Relaxed surfaces of NaMnP (R-3m)

Miller indices refer to the conventional cell with roughly a = 4.3 Å, c = 22.6 Å. A slab's termination, or an adsorbate's site, needn't be the most stable one. Unless it was free, the lattice is the bulk crystal's, which may come from another functional.

A (0001) slab (4 Mn, 4 Na and 4 P atoms), relaxed in r2SCAN:
12
Lattice="4.2715 0 0 -2.1357 3.6992 0 0 0 28.0609" pbc="T T F"
Na 0 0 7.419
P 2.136 1.233 8.707
Mn 0 2.466 9.438
Mn 2.136 1.233 11.106
P 0 2.466 11.837
Na 0 0 13.131
Na 0 2.466 14.93
P 0 0 16.224
Mn 2.136 1.233 16.956
Mn 0 0 18.623
P 2.136 1.233 19.354
Na 0 2.466 20.642
